Relaxed surfaces of PrNHCl (Pnma)

Miller indices refer to the conventional cell with roughly a = 6.9 Å, b = 4.1 Å, c = 9.3 Å. A slab's termination, or an adsorbate's site, needn't be the most stable one. Unless it was free, the lattice is the bulk crystal's, which may come from another functional.

A (101) slab (8 Cl, 8 H, 8 N and 8 Pr atoms), relaxed in r2SCAN+rVV10 with the first 16 atoms held:
32
Lattice="4.0405 0 0 0 11.2855 0 0 0 25.1352" pbc="T T F"
Pr 1.01 2.66 10.248
N 3.03 7.817 10.314
N 3.03 1.465 10.888
H 3.03 8.667 10.877
Pr 1.01 6.941 11.35
Cl 1.01 10.093 11.556
H 3.03 1.837 11.837
Cl 3.03 4.616 11.762
H 1.01 4.983 13.298
Cl 1.01 2.204 13.373
Cl 3.03 8.014 13.579
Pr 3.03 11.165 13.785
N 1.01 5.356 14.247
H 1.01 9.439 14.258
N 1.01 10.289 14.821
Pr 3.03 4.16 14.887
Cl 1.01 8.803 7.496
H 1.01 1.124 7.768
Cl 3.03 3.647 8.092
Pr 3.03 6.714 8.326
N 1.01 0.788 8.737
H 1.01 4.96 8.829
N 1.01 5.873 9.285
Pr 3.03 10.979 9.357
Pr 1.01 7.127 15.778
N 3.03 0.948 15.85
H 3.03 1.86 16.306
N 3.03 6.032 16.399
Pr 1.01 0.107 16.809
Cl 1.01 3.173 17.043
H 3.03 5.696 17.368
Cl 3.03 9.303 17.639

A (201) slab (16 Cl, 16 H, 16 N and 16 Pr atoms), relaxed in r2SCAN+rVV10 with the first 29 atoms held:
64
Lattice="4.0405 0 0 0 18.9285 0 0 0 30.7682" pbc="T T F"
H 3.03 13.57 13.118
N 1.01 5.438 13.159
Cl 3.03 8.175 13.295
N 3.03 0.805 13.404
Pr 3.03 4.108 13.423
Cl 3.03 16.25 13.857
Pr 1.01 18.594 14.14
H 3.03 1.454 14.19
H 1.01 9.341 14.36
Pr 3.03 11.129 14.411
Cl 1.01 13.474 14.694
Pr 1.01 6.687 15.128
N 1.01 9.99 15.146
Cl 1.01 2.62 15.256
N 3.03 5.357 15.392
H 1.01 16.153 15.433
H 3.03 5.437 16.408
N 1.01 16.234 16.449
Cl 3.03 0.042 16.585
N 3.03 11.601 16.694
Pr 3.03 14.903 16.713
Cl 3.03 8.117 17.147
Pr 1.01 10.461 17.43
H 3.03 12.25 17.481
H 1.01 1.208 17.65
Pr 3.03 2.996 17.701
Cl 1.01 5.34 17.984
N 1.01 1.856 18.437
Pr 1.01 17.483 18.418
Cl 1.01 10.811 7.591
Pr 3.03 8.664 8.011
H 1.01 6.48 8.37
N 1.01 7.501 8.46
H 1.01 13.862 8.965
N 1.01 13.335 9.845
Cl 3.03 16.37 10.073
N 3.03 9.123 10.194
Pr 3.03 12.095 10.173
Cl 3.03 5.646 10.574
Pr 1.01 7.781 10.903
H 3.03 9.548 11.119
Pr 3.03 0.357 11.184
Cl 1.01 2.62 11.168
H 1.01 17.416 11.208
Pr 1.01 14.734 11.755
N 1.01 18.22 11.832
Cl 1.01 10.703 12.041
H 1.01 5.323 12.143
N 3.03 13.401 12.108
Cl 1.01 13.456 18.461
N 3.03 16.308 18.737
H 1.01 7.792 18.797
H 3.03 15.645 19.518
N 1.01 7.745 19.814
N 3.03 3.523 19.992
Cl 3.03 10.717 20.028
Pr 3.03 6.427 20.162
Pr 1.01 2.332 20.656
H 3.03 3.966 20.916
Cl 3.03 0.209 21.029
Pr 1.01 9.131 21.561
Cl 1.01 5.012 22.056
N 3.03 7.982 22.101
H 3.03 7.376 22.928
